Relaxed structures from a DFT study of one Ti atom on free-standing monolayer 1H-MoS2 with two neighbouring S vacancies in the upper face

They can include metastable forms and reference structures, such as a clean host or a free molecule. Learned potentials proposed many of the starting structures, and made any amorphous part.

A slab (Mo27S52Ti, net moment 2 μB), relaxed in r2SCAN+rVV10:
80
Lattice="14.2758 8.2421 0 -14.2758 8.2421 0 0 0 17" pbc="T T F"
S 0.797 15.105 6.748
S -0.804 1.478 6.778
S 2.373 1.473 6.928
S 11.85 6.842 6.902
S -10.252 6.855 6.942
S 2.435 12.332 6.947
S -2.408 4.162 6.981
S 0.814 4.167 6.99
S 10.302 9.645 6.993
S 5.598 12.346 7.039
S -0.835 12.361 6.99
S -5.549 4.139 7.066
S 3.976 4.118 7.128
S 7.131 4.136 7.148
S -7.135 6.904 7.088
S -3.98 6.913 7.091
S -0.802 6.919 7.061
S 2.393 6.881 7.095
S 5.565 6.861 7.135
S 8.734 6.881 7.106
S 0.784 9.63 7.065
S 3.985 9.601 7.081
S 7.155 9.605 7.089
S -8.751 9.658 7.117
S -5.572 9.651 7.136
S -2.395 9.651 7.099
S -3.983 12.378 7.104
Mo 13.522 7.865 8.241
Mo -11.974 7.803 8.345
Mo 0.703 2.254 8.428
Mo 0.819 13.341 8.416
Mo -2.321 2.287 8.454
Mo 3.961 13.28 8.526
Mo 3.885 2.263 8.649
Mo -3.958 5.048 8.61
Mo -0.8 5.034 8.555
Mo 2.363 5.031 8.633
Mo -7.136 5.052 8.621
Mo -8.769 7.797 8.611
Mo -2.38 7.811 8.644
Mo 0.791 7.802 8.63
Mo 10.403 7.833 8.573
Mo 5.568 10.54 8.628
Mo 8.757 10.547 8.617
Mo -0.781 10.583 8.618
Mo 2.38 10.559 8.591
Mo -2.338 13.349 8.573
Mo 5.544 5.038 8.702
Mo 8.744 5.064 8.679
Mo -5.563 7.804 8.667
Mo 3.968 7.794 8.665
Mo 7.166 7.799 8.672
Mo -7.164 10.547 8.698
Mo -3.961 10.567 8.675
S -10.503 6.878 10.043
S 2.014 1.17 10.113
S -2.326 4.048 10.091
S 0.72 4.009 10.082
S 10.458 9.646 10.104
S 5.522 12.398 10.145
S -0.7 12.527 10.114
S 2.34 12.473 10.076
S -2.072 15.282 10.069
S -5.536 4.135 10.174
S 3.905 4.09 10.219
S -0.792 6.844 10.162
S -7.188 6.877 10.188
S -3.955 6.865 10.196
S 2.356 6.866 10.2
S 5.56 6.893 10.234
S 8.827 6.93 10.19
S -8.804 9.593 10.209
S -5.553 9.632 10.236
S 7.173 9.649 10.197
S -2.347 9.657 10.203
S 0.803 9.658 10.168
S 3.955 9.661 10.184
S -3.892 12.437 10.196
Ti 0.656 15.324 10.218
S 7.148 4.142 10.252

A slab (Mo27S52Ti), relaxed in r2SCAN+rVV10:
80
Lattice="14.2758 8.2421 0 -14.2758 8.2421 0 0 0 17" pbc="T T F"
Ti -0.784 14.194 6.297
S -0.789 1.405 7.325
S 11.755 6.952 7.343
S 2.467 1.462 7.382
S -0.824 12.196 7.381
S 2.433 12.32 7.432
S 0.918 15.172 7.357
S -2.4 4.107 7.495
S 0.818 4.144 7.457
S -10.245 6.899 7.458
S -0.8 6.86 7.54
S -2.413 9.563 7.544
S 0.808 9.566 7.528
S 10.282 9.667 7.497
S -4.016 12.343 7.521
S 5.576 12.361 7.545
S -5.559 4.124 7.57
S 3.991 4.141 7.565
S 7.123 4.124 7.584
S -7.12 6.874 7.569
S -3.977 6.85 7.573
S 2.392 6.864 7.56
S 5.544 6.872 7.593
S 8.669 6.879 7.552
S -8.702 9.638 7.565
S -5.564 9.605 7.583
S 3.982 9.599 7.56
S 7.134 9.622 7.578
Mo 13.463 7.786 8.787
Mo 0.802 2.232 8.887
Mo -11.919 7.902 8.873
Mo 0.76 13.269 8.853
Mo -2.317 2.228 8.978
Mo -0.792 4.991 9.047
Mo 10.313 7.822 9.043
Mo -2.359 13.31 8.97
Mo 3.94 13.303 9.028
Mo 3.946 2.294 9.088
Mo -7.141 5.044 9.123
Mo -3.957 5.009 9.111
Mo 2.373 5.018 9.091
Mo 5.548 5.042 9.147
Mo 8.728 5.05 9.11
Mo -8.729 7.796 9.092
Mo -5.549 7.776 9.141
Mo -2.381 7.759 9.115
Mo 0.792 7.763 9.102
Mo 3.955 7.785 9.137
Mo 7.132 7.796 9.139
Mo -7.139 10.537 9.141
Mo -3.961 10.533 9.107
Mo -0.796 10.494 9.058
Mo 2.372 10.541 9.066
Mo 5.547 10.543 9.121
Mo 8.737 10.539 9.118
S -10.46 6.92 10.538
S 12.071 6.969 10.497
S -0.754 12.458 10.511
S 2.289 12.47 10.534
S 2.199 1.294 10.581
S -2.314 4.003 10.596
S 0.748 3.969 10.555
S -0.788 6.807 10.642
S 0.789 9.627 10.635
S 10.427 9.604 10.614
S -3.895 12.416 10.609
S 5.496 12.404 10.642
S -5.545 4.118 10.68
S 3.931 4.099 10.675
S 7.155 4.134 10.692
S -3.949 6.835 10.684
S 2.355 6.838 10.673
S -7.167 6.874 10.682
S 5.544 6.88 10.703
S 8.774 6.894 10.655
S -8.764 9.61 10.67
S -5.536 9.623 10.688
S -2.362 9.618 10.656
S 3.935 9.65 10.667
S 7.145 9.636 10.687

A slab (Mo27S52Ti), relaxed in r2SCAN+rVV10:
80
Lattice="14.2758 8.2421 0 -14.2758 8.2421 0 0 0 17" pbc="T T F"
Ti 13.452 7.77 6.126
S 2.472 1.426 7.539
S -0.8 1.389 7.604
S 0.82 4.145 7.642
S -10.276 6.881 7.641
S 0.8 15.1 7.599
S -5.566 4.125 7.736
S -2.404 4.132 7.667
S 3.994 4.14 7.731
S -7.127 6.873 7.738
S -3.972 6.87 7.748
S -0.797 6.868 7.726
S 2.388 6.876 7.739
S 8.708 6.868 7.748
S 11.892 6.866 7.674
S -8.693 9.632 7.731
S 0.789 9.602 7.737
S 3.961 9.61 7.748
S 7.119 9.614 7.749
S 10.265 9.624 7.669
S -3.974 12.35 7.749
S -0.806 12.323 7.672
S 2.372 12.339 7.669
S 5.549 12.36 7.725
S 7.146 4.126 7.766
S 5.551 6.872 7.767
S -5.549 9.615 7.767
S -2.389 9.603 7.75
Mo 0.853 2.203 9.06
Mo -11.941 7.877 9.061
Mo -2.388 2.246 9.152
Mo 3.95 2.28 9.245
Mo -0.793 4.99 9.23
Mo 13.516 7.803 9.157
Mo 0.751 13.302 9.156
Mo 3.925 13.303 9.229
Mo -7.151 5.042 9.29
Mo -3.963 5.02 9.277
Mo 2.378 5.02 9.261
Mo 5.554 5.037 9.317
Mo 8.739 5.046 9.313
Mo -8.739 7.792 9.26
Mo -5.554 7.778 9.314
Mo -2.377 7.77 9.3
Mo 0.791 7.771 9.291
Mo 3.958 7.786 9.314
Mo 7.14 7.792 9.314
Mo 10.335 7.816 9.25
Mo -7.136 10.534 9.317
Mo -3.958 10.531 9.315
Mo -0.792 10.535 9.283
Mo 2.364 10.544 9.279
Mo 5.539 10.541 9.3
Mo 8.726 10.531 9.281
Mo -2.34 13.286 9.251
S 0.764 3.959 10.723
S -10.464 6.923 10.724
S 2.221 1.281 10.765
S -2.334 4.016 10.775
S -5.551 4.117 10.84
S 3.934 4.088 10.836
S -0.787 6.806 10.825
S 2.361 6.834 10.85
S -7.176 6.87 10.849
S 8.772 6.896 10.847
S 12.055 6.961 10.781
S -8.768 9.604 10.837
S 0.79 9.619 10.842
S 10.396 9.616 10.806
S -3.918 12.392 10.847
S -0.749 12.44 10.807
S 5.5 12.401 10.824
S 2.311 12.457 10.776
S 7.146 4.126 10.874
S -3.956 6.839 10.857
S 5.549 6.873 10.874
S -5.549 9.612 10.874
S -2.362 9.612 10.86
S 3.944 9.64 10.857
S 7.143 9.634 10.858

A slab (Mo27S52Ti), relaxed in r2SCAN+rVV10:
80
Lattice="14.2758 8.2421 0 -14.2758 8.2421 0 0 0 17" pbc="T T F"
Ti 0.779 0.453 6.267
S -11.721 9.711 7.333
S -0.909 1.413 7.408
S 11.877 6.859 7.444
S 0.769 14.993 7.404
S -2.43 4.14 7.52
S 0.808 4.166 7.464
S -10.258 6.857 7.462
S 10.242 9.627 7.522
S -0.811 12.303 7.527
S 2.367 12.311 7.522
S -5.57 4.123 7.599
S 7.155 4.13 7.619
S 4.013 4.167 7.572
S -7.118 6.869 7.592
S -3.976 6.876 7.609
S -0.804 6.879 7.581
S 2.389 6.882 7.592
S 5.561 6.879 7.625
S 8.713 6.867 7.598
S -8.657 9.631 7.572
S -5.535 9.619 7.625
S -2.386 9.605 7.614
S 0.786 9.598 7.601
S 3.965 9.602 7.61
S 7.122 9.613 7.613
S 5.556 12.346 7.58
S -3.969 12.355 7.599
Mo 0.849 2.198 8.846
Mo -11.937 7.865 8.848
Mo 13.464 7.775 8.894
Mo -2.408 2.247 8.998
Mo 0.748 13.284 9.003
Mo -7.154 5.042 9.149
Mo -3.971 5.027 9.14
Mo -0.801 4.991 9.069
Mo 2.374 5.015 9.098
Mo -8.741 7.789 9.099
Mo 10.353 7.802 9.089
Mo -10.291 10.539 9.074
Mo 2.368 10.531 9.142
Mo 8.722 10.53 9.149
Mo -2.34 13.31 9.09
Mo 3.924 13.295 9.068
Mo 5.562 5.043 9.169
Mo 8.744 5.048 9.165
Mo -5.554 7.783 9.174
Mo -2.38 7.772 9.163
Mo 0.79 7.766 9.15
Mo 3.962 7.78 9.174
Mo 7.149 7.792 9.175
Mo -7.125 10.536 9.169
Mo -3.951 10.538 9.175
Mo -0.792 10.532 9.151
Mo 5.54 10.535 9.163
S 0.753 3.932 10.539
S -10.486 6.923 10.543
S -12.056 9.518 10.542
S -2.337 4.017 10.624
S 12.087 6.98 10.606
S 2.314 12.454 10.626
S -5.556 4.121 10.705
S 3.934 4.086 10.678
S 7.152 4.128 10.728
S -3.961 6.844 10.721
S -0.789 6.794 10.678
S 2.361 6.817 10.701
S -7.188 6.876 10.701
S 5.557 6.87 10.733
S 8.791 6.896 10.697
S -8.766 9.603 10.679
S -5.545 9.619 10.733
S -2.363 9.614 10.726
S 0.792 9.611 10.707
S 3.946 9.63 10.722
S 7.143 9.629 10.725
S 10.402 9.601 10.658
S -3.906 12.409 10.697
S 5.491 12.402 10.678
S -0.757 12.453 10.659

A slab (Mo27S52Ti, net moment 2 μB), relaxed in r2SCAN+rVV10:
80
Lattice="14.2758 8.2421 0 -14.2758 8.2421 0 0 0 17" pbc="T T F"
S -0.818 1.406 6.726
S -11.831 9.571 6.841
S 0.797 15.104 6.837
S -2.379 4.237 6.857
S 0.821 4.163 6.879
S 3.994 4.163 6.932
S -10.305 6.867 6.908
S -8.672 9.616 6.922
S 10.245 9.566 6.865
S -0.799 12.34 6.924
S 2.41 12.333 6.915
S -2.348 15.117 6.909
S -5.556 4.133 6.968
S 7.156 4.131 7.002
S -7.134 6.879 6.984
S -3.972 6.896 6.986
S -0.772 6.896 6.976
S 2.409 6.858 7.005
S 5.572 6.877 7.01
S 8.73 6.856 6.986
S -5.529 9.632 6.999
S -2.37 9.62 6.999
S 0.812 9.611 6.995
S 3.987 9.603 7.005
S 7.14 9.617 6.998
S -3.94 12.373 6.999
S 5.56 12.362 6.984
Mo 0.767 2.21 8.279
Mo -2.397 2.338 8.283
Mo 13.593 7.941 8.344
Mo 3.989 2.302 8.403
Mo -12.004 7.811 8.379
Mo 0.813 13.274 8.401
Mo -7.137 5.047 8.536
Mo -3.962 5.04 8.508
Mo -0.777 5.022 8.468
Mo 2.393 4.984 8.519
Mo -8.754 7.804 8.504
Mo -2.366 7.782 8.547
Mo 0.811 7.774 8.549
Mo 10.365 7.793 8.481
Mo -7.132 10.533 8.54
Mo -0.774 10.544 8.538
Mo 2.396 10.542 8.538
Mo 8.758 10.537 8.515
Mo -2.317 13.313 8.514
Mo 3.943 13.303 8.498
Mo 5.559 5.035 8.551
Mo -5.554 7.798 8.551
Mo 3.984 7.779 8.57
Mo 7.166 7.789 8.559
Mo -3.944 10.544 8.56
Mo 5.564 10.54 8.557
Mo -5.525 13.287 8.554
S 0.749 3.928 10.045
S -2.329 4.063 10.033
S -10.452 6.948 9.991
S 12.091 6.996 9.983
S -8.8 9.623 10.046
S 10.476 9.624 10
S -0.721 12.443 10.048
S 2.347 12.439 10.046
S 3.94 4.035 10.061
S -5.537 4.122 10.075
S -0.774 6.824 10.076
S 2.385 6.819 10.095
S -7.174 6.887 10.083
S -3.962 6.858 10.09
S 5.576 6.862 10.12
S 8.797 6.891 10.084
S -13.391 8.716 10.122
S -5.549 9.628 10.11
S -2.352 9.623 10.107
S 0.811 9.623 10.096
S 3.974 9.63 10.114
S 7.184 9.635 10.1
S -7.124 12.362 10.103
S -3.905 12.404 10.095
S 5.528 12.402 10.083
Ti -0.854 2.041 10.274

A slab (Mo27S52Ti, net moment 2 μB), relaxed in r2SCAN+rVV10:
80
Lattice="14.2758 8.2421 0 -14.2758 8.2421 0 0 0 17" pbc="T T F"
S -0.773 1.588 6.767
S 2.455 1.442 6.88
S -2.411 4.244 6.93
S 0.819 4.197 6.926
S 11.823 6.858 6.938
S 10.217 9.675 6.93
S -5.579 4.177 7.039
S 4.02 4.165 6.974
S -10.361 6.922 7.041
S -0.791 6.903 7.038
S 2.403 6.89 7.033
S 5.572 6.884 7.048
S 8.704 6.903 7.034
S 4.014 9.596 7.046
S 7.111 9.649 7.049
S -8.657 9.654 6.988
S -0.854 12.298 6.984
S 2.507 12.305 6.954
S 7.175 4.152 7.058
S -7.131 6.908 7.051
S -3.972 6.927 7.052
S -2.364 9.62 7.077
S 0.803 9.606 7.06
S -5.521 9.651 7.07
S -3.949 12.378 7.071
S 5.539 12.416 7.085
S 0.737 15.152 7.531
Ti 13.184 8.17 8.324
Mo 0.878 2.276 8.384
Mo -2.449 2.369 8.385
Mo -0.784 5.032 8.536
Mo 2.402 5.024 8.539
Mo 10.305 7.868 8.529
Mo -10.275 10.539 8.467
Mo 0.841 12.982 8.477
Mo -7.14 5.088 8.614
Mo -3.966 5.082 8.574
Mo 5.573 5.053 8.594
Mo 8.754 5.078 8.614
Mo -8.737 7.827 8.582
Mo -5.549 7.823 8.623
Mo -2.371 7.793 8.623
Mo 0.808 7.772 8.601
Mo 3.99 7.778 8.611
Mo 7.138 7.814 8.611
Mo -11.779 8.071 8.607
Mo -0.782 10.53 8.628
Mo 2.438 10.492 8.593
Mo -7.118 10.564 8.608
Mo -3.942 10.555 8.637
Mo 5.552 10.557 8.622
Mo 8.71 10.572 8.577
Mo -2.356 13.292 8.611
Mo 3.931 13.339 8.62
Mo 0.046 14.874 9.893
S 0.816 4 10.026
S -2.346 4.074 10.061
S 3.942 4.056 10.092
S -5.541 4.156 10.144
S -0.773 6.824 10.144
S 2.391 6.822 10.139
S 8.766 6.937 10.143
S -8.787 9.65 10.121
S 10.394 9.685 10.067
S 2.402 12.333 10.148
S 0.655 0.633 10.161
S 7.156 4.156 10.164
S -7.16 6.92 10.164
S -3.962 6.876 10.169
S 5.566 6.866 10.17
S 11.965 6.944 10.171
S -10.365 7.016 10.188
S -5.549 9.648 10.186
S -2.358 9.616 10.192
S 0.83 9.595 10.156
S 3.993 9.601 10.18
S 7.154 9.652 10.166
S -3.941 12.404 10.174
S -0.761 12.444 10.233
S 5.539 12.421 10.164

A slab (Mo27S52Ti, net moment 2 μB), relaxed in r2SCAN+rVV10:
80
Lattice="14.2758 8.2421 0 -14.2758 8.2421 0 0 0 17" pbc="T T F"
S -0.814 1.679 6.703
S 11.656 6.742 6.775
S 2.374 1.435 7.043
S -2.449 4.247 6.989
S -10.254 6.869 7.045
S 10.201 9.692 6.952
S -0.838 12.277 7.021
S 2.476 12.253 6.986
S -5.592 4.177 7.09
S 0.818 4.167 7.074
S -7.129 6.91 7.142
S -3.996 6.931 7.142
S -0.817 6.909 7.12
S 8.633 6.867 7.081
S 0.775 9.582 7.134
S 3.981 9.551 7.12
S 7.09 9.611 7.098
S -3.984 12.345 7.147
S 5.563 12.36 7.108
S 3.964 4.122 7.173
S 7.122 4.124 7.18
S 5.523 6.838 7.161
S 2.37 6.851 7.156
S -8.735 9.647 7.172
S -5.568 9.649 7.188
S -2.406 9.62 7.161
S 0.754 15.077 7.226
Ti 13.099 8.052 7.939
Mo -2.413 2.367 8.409
Mo 0.683 2.283 8.511
Mo 10.275 7.866 8.511
Mo 0.841 13.068 8.503
Mo -0.826 5.032 8.61
Mo -3.989 5.068 8.646
Mo -11.836 7.829 8.561
Mo 2.403 10.482 8.649
Mo 8.696 10.565 8.609
Mo -2.333 13.322 8.603
Mo 3.949 13.276 8.618
Mo 3.912 2.289 8.7
Mo 2.354 5.018 8.706
Mo 5.538 5.034 8.74
Mo -7.151 5.061 8.673
Mo 8.734 5.072 8.694
Mo -8.733 7.791 8.685
Mo -5.564 7.809 8.728
Mo -2.397 7.795 8.71
Mo 0.775 7.768 8.699
Mo 3.954 7.76 8.716
Mo 7.116 7.795 8.681
Mo -7.154 10.55 8.745
Mo -0.802 10.535 8.689
Mo 5.54 10.524 8.671
Mo -3.964 10.557 8.733
Mo 0.205 15.211 9.598
S 12.066 7.098 10.01
S -2.369 4.037 10.123
S 10.398 9.67 10.064
S 2.141 1.305 10.182
S 0.68 4.011 10.166
S -5.56 4.124 10.205
S -0.813 6.822 10.231
S -10.395 6.866 10.188
S 8.789 6.949 10.186
S 0.798 9.614 10.232
S 3.967 9.61 10.246
S 7.153 9.642 10.216
S 2.377 12.351 10.164
S 5.521 12.378 10.204
S -3.897 12.457 10.226
S -0.746 12.475 10.215
S 3.92 4.097 10.282
S 7.158 4.155 10.285
S 2.346 6.842 10.27
S -7.167 6.872 10.26
S -3.973 6.854 10.259
S 5.556 6.878 10.276
S -8.779 9.608 10.267
S -5.555 9.641 10.297
S -2.368 9.633 10.275

A slab (Mo27S52Ti, net moment 2 μB), relaxed in r2SCAN+rVV10:
80
Lattice="14.2758 8.2421 0 -14.2758 8.2421 0 0 0 17" pbc="T T F"
S 1.048 14.943 6.702
S -2.608 14.969 6.777
S 0.821 4.172 7.044
S -2.427 4.262 6.987
S -11.844 9.582 7.042
S 10.213 9.623 7.022
S -0.782 12.233 6.953
S 2.453 12.242 6.989
S -5.589 4.124 7.135
S -10.257 6.868 7.073
S -4.014 6.916 7.122
S -0.79 6.882 7.108
S 2.419 6.857 7.142
S 8.7 6.864 7.148
S -2.408 9.579 7.099
S 0.821 9.556 7.091
S 4.004 9.56 7.143
S -4.012 12.288 7.083
S 5.575 12.324 7.121
S -0.843 1.36 7.225
S 3.987 4.098 7.173
S 5.572 6.84 7.189
S -7.157 6.872 7.157
S -8.723 9.616 7.173
S -5.592 9.608 7.162
S 7.128 9.592 7.162
S -7.142 12.35 7.182
Ti -0.75 15.564 7.941
Mo 0.844 13.215 8.41
Mo -2.538 2.438 8.505
Mo -11.956 7.693 8.51
Mo -2.326 13.211 8.513
Mo 0.863 2.32 8.559
Mo -0.805 5.026 8.618
Mo 10.371 7.806 8.604
Mo -0.779 10.493 8.61
Mo 2.394 10.498 8.647
Mo 3.945 13.254 8.611
Mo -7.161 5.031 8.699
Mo 2.381 5.029 8.684
Mo 5.559 5.016 8.746
Mo -3.996 5.084 8.65
Mo -8.753 7.774 8.706
Mo -5.578 7.789 8.718
Mo -2.391 7.78 8.672
Mo 0.807 7.763 8.673
Mo 3.981 7.763 8.728
Mo 7.161 7.775 8.734
Mo -10.338 10.487 8.7
Mo -7.147 10.524 8.741
Mo -3.967 10.51 8.683
Mo 5.552 10.513 8.71
Mo 8.722 10.524 8.69
Mo -5.516 13.273 8.696
Mo -0.997 0.818 9.599
S -2.094 15.146 10.01
S -0.702 12.415 10.064
S 2.311 12.417 10.124
S -5.551 4.129 10.234
S -2.391 4.127 10.166
S 0.749 4.051 10.186
S -10.462 6.828 10.165
S -0.795 6.836 10.205
S -3.97 6.874 10.248
S 8.84 6.884 10.227
S -12.077 9.444 10.18
S -2.349 9.618 10.218
S 0.792 9.609 10.206
S 10.43 9.603 10.216
S -3.863 12.382 10.188
S 5.501 12.371 10.231
S 3.931 4.079 10.267
S 2.367 6.844 10.26
S -7.178 6.855 10.27
S 5.572 6.855 10.298
S -8.768 9.591 10.282
S -5.541 9.617 10.278
S 3.949 9.619 10.26
S 7.158 9.619 10.276
S -7.099 12.366 10.286

A slab (Mo27S52Ti, net moment 2 μB), relaxed in r2SCAN+rVV10:
80
Lattice="14.2758 8.2421 0 -14.2758 8.2421 0 0 0 17" pbc="T T F"
S 1.207 14.844 6.616
S 11.513 6.733 6.742
S -0.786 12.258 7.022
S 0.792 4.243 7.149
S -10.199 6.862 7.101
S 10.263 9.69 7.138
S 2.461 12.221 7.075
S -4.036 12.29 7.15
S 2.378 1.404 7.152
S -2.406 4.141 7.226
S -7.123 6.88 7.25
S 8.61 6.86 7.174
S -2.414 9.585 7.214
S 0.797 9.57 7.199
S 3.99 9.574 7.23
S 7.123 9.608 7.234
S 5.6 12.335 7.197
S -5.552 4.147 7.252
S 3.961 4.103 7.272
S 7.098 4.101 7.257
S 5.524 6.842 7.265
S -3.984 6.877 7.267
S -0.819 6.883 7.253
S 2.388 6.888 7.251
S -8.748 9.639 7.253
S -5.59 9.603 7.263
S -0.751 1.289 7.498
Ti -0.706 15.443 7.582
Mo 0.864 13.245 8.473
Mo -2.343 13.261 8.539
Mo -11.927 7.657 8.553
Mo 10.264 7.842 8.608
Mo -2.446 2.305 8.728
Mo 0.838 2.473 8.728
Mo -0.792 10.537 8.708
Mo 2.385 10.512 8.744
Mo 3.96 13.266 8.674
Mo -7.148 5.043 8.795
Mo -3.963 5.049 8.818
Mo -0.801 5.037 8.788
Mo 5.537 5.022 8.832
Mo 8.726 5.042 8.75
Mo 2.371 5.062 8.798
Mo -8.746 7.788 8.771
Mo -5.564 7.788 8.83
Mo -2.398 7.799 8.81
Mo 0.785 7.79 8.796
Mo 3.964 7.783 8.821
Mo 7.117 7.775 8.793
Mo -10.366 10.492 8.792
Mo -7.163 10.528 8.827
Mo -3.976 10.537 8.775
Mo 5.548 10.528 8.785
Mo 8.716 10.535 8.775
Mo -0.049 0.221 9.565
S 12.236 7.087 9.823
S -0.726 12.5 10.127
S -10.443 6.841 10.218
S -3.866 12.45 10.24
S 2.316 12.451 10.202
S -2.358 4.065 10.35
S 8.799 6.892 10.271
S -12.176 9.399 10.307
S 3.95 9.643 10.348
S 7.139 9.616 10.344
S 10.346 9.573 10.283
S -2.361 9.671 10.326
S 0.775 9.656 10.311
S 5.501 12.381 10.309
S -5.564 4.115 10.351
S 3.923 4.082 10.362
S 0.775 4.151 10.365
S -7.183 6.869 10.36
S -3.968 6.874 10.384
S -0.806 6.876 10.351
S 2.367 6.884 10.37
S 5.554 6.863 10.381
S -8.787 9.594 10.36
S -5.547 9.638 10.371
S -7.11 12.376 10.361

A slab (Mo27S52Ti, net moment 2 μB), relaxed in r2SCAN+rVV10:
80
Lattice="14.2758 8.2421 0 -14.2758 8.2421 0 0 0 17" pbc="T T F"
S -2.438 4.399 6.676
S 2.333 1.352 6.847
S -10.184 6.79 6.798
S 2.511 12.205 6.792
S -0.968 1.476 6.887
S -5.573 4.119 6.895
S 0.799 4.121 6.852
S 2.406 6.827 6.946
S -7.114 6.883 6.919
S -4 7.002 6.894
S -0.78 6.954 6.888
S 4.032 9.518 6.937
S 0.812 9.598 6.936
S 10.206 9.565 6.867
S -0.828 12.31 6.909
S 5.616 12.286 6.902
S 0.863 14.972 6.898
S 3.965 4.067 6.986
S 5.583 6.806 6.998
S 8.754 6.831 6.99
S -8.757 9.63 6.978
S 7.165 9.571 6.963
S -5.569 9.684 6.983
S -2.39 9.664 6.96
S -7.124 12.362 7.027
S -3.907 12.424 7.038
S 12.187 7.045 7.335
Mo -2.527 2.634 8.207
Mo -11.796 7.688 8.284
Mo 0.927 13.058 8.326
Mo 0.656 2.263 8.353
Mo -4.001 5.148 8.399
Mo -0.818 5.08 8.373
Mo 4.005 13.216 8.4
Mo -7.124 5.032 8.464
Mo 2.351 4.987 8.489
Mo 3.985 7.727 8.525
Mo -8.719 7.752 8.463
Mo -5.566 7.828 8.498
Mo -2.383 7.822 8.478
Mo 0.812 7.772 8.479
Mo -10.413 10.465 8.507
Mo -0.768 10.525 8.508
Mo 2.453 10.458 8.464
Mo 5.587 10.481 8.501
Mo 8.752 10.54 8.477
Mo 5.536 4.992 8.568
Mo 7.167 7.756 8.551
Mo 10.271 7.751 8.578
Mo -7.168 10.528 8.557
Mo -3.959 10.556 8.553
Mo -5.526 13.286 8.591
Mo -2.288 13.263 8.619
Mo 12.739 8.808 9.02
Ti 0.02 15.201 9.093
S -2.405 4.233 9.923
S 0.67 4.021 9.954
S -5.518 4.154 10.003
S -10.365 6.802 9.952
S -7.15 6.857 10.036
S -3.976 6.908 10.027
S -0.789 6.854 9.998
S -12.24 9.348 9.969
S 0.84 9.588 10.038
S 10.557 9.671 10.025
S 2.458 12.318 9.981
S 5.567 12.349 10.009
S 3.882 4.04 10.08
S 2.357 6.812 10.055
S 5.553 6.837 10.106
S 8.721 6.873 10.148
S -8.809 9.558 10.061
S -5.565 9.619 10.096
S -2.351 9.615 10.075
S 4 9.568 10.063
S 7.194 9.625 10.07
S -7.149 12.34 10.128
S -3.916 12.358 10.139
S -0.619 12.392 10.072
S -2.311 15.097 10.324
